Crystal record: Pt3Sn2 (Pnma)

The starting structure is a guess, made by putting other elements into another crystal's structure, and relaxing or resizing it with learned potentials.

How was it computed?
r2SCAN: meta-GGA DFT (our DFT code), gave the structure
HSE06: hybrid DFT (our DFT code), at the r2SCAN geometry
PBEsol: plane-wave DFT (our DFT code), relaxed for itself
PET-OMat-S: machine-learned potential, relaxed for itself

Computing times, on virtual CPUs of a shared AMD EPYC server
Method | k-points | One run
r2SCAN (our DFT code) | 4×6×4 | 1.9 min on 4 CPUs
r2SCAN (VASP) | 4×6×4 | not given
PBEsol (our DFT code) | 4×6×4 | 83 s on 2 CPUs
HSE06 (our DFT code) | 4×6×4 | 84 s on 16 CPUs
HISS (our DFT code) | 4×6×4 | 87 s on 16 CPUs
PET-OMat-S | n/a | under 1 s on 1 CPU
One run is the wall time to compute the 20-atom cell from scratch, at fixed geometry with those k-points, plus any analysis of its bands, orbitals and charges, which differs between methods.

HSE06 tends to make a metal's bands too wide and its moments too large, so a GGA is often nearer to measurement. The density of states is a broadened average over interpolated bands, and can be 20% or more from the value at the Fermi level itself.

What does the calculation predict?
Method | Formation energy (eV/atom) | Volume per atom (Å³) | Density of states within 0.4 eV of E_F (states/eV per atom) | Highest phonon at Γ (cm⁻¹)
r2SCAN | −0.440 | 18.73 | 0.35 | n/a
HSE06 | n/a | n/a | 0.28 | n/a
PBEsol | −0.447 | 18.40 | 0.38 | 224
PET-OMat-S | −0.420 | 19.19 | n/a | 213

It has no band gap in r2SCAN. It has none in HSE06 or HISS either.

What is known of its stability?
At 0 K, PBEsol finds it unstable, with imaginary vibration at the zone centre (down to 32i cm⁻¹).

Where are the atoms?
data_Pt3Sn2
_symmetry_space_group_name_H-M 'Pnma'
_symmetry_Int_Tables_number 62
_cell_length_a 7.572
_cell_length_b 5.567
_cell_length_c 8.885
_cell_angle_alpha 90
_cell_angle_beta 90
_cell_angle_gamma 90
loop_
_atom_site_label
_atom_site_fract_x
_atom_site_fract_y
_atom_site_fract_z
Sn1 0.411 0.25 0.3628
Sn2 0.0564 0.75 0.4127
Pt1 0.0955 0.25 0.8536
Pt2 0.243 0.5003 0.1085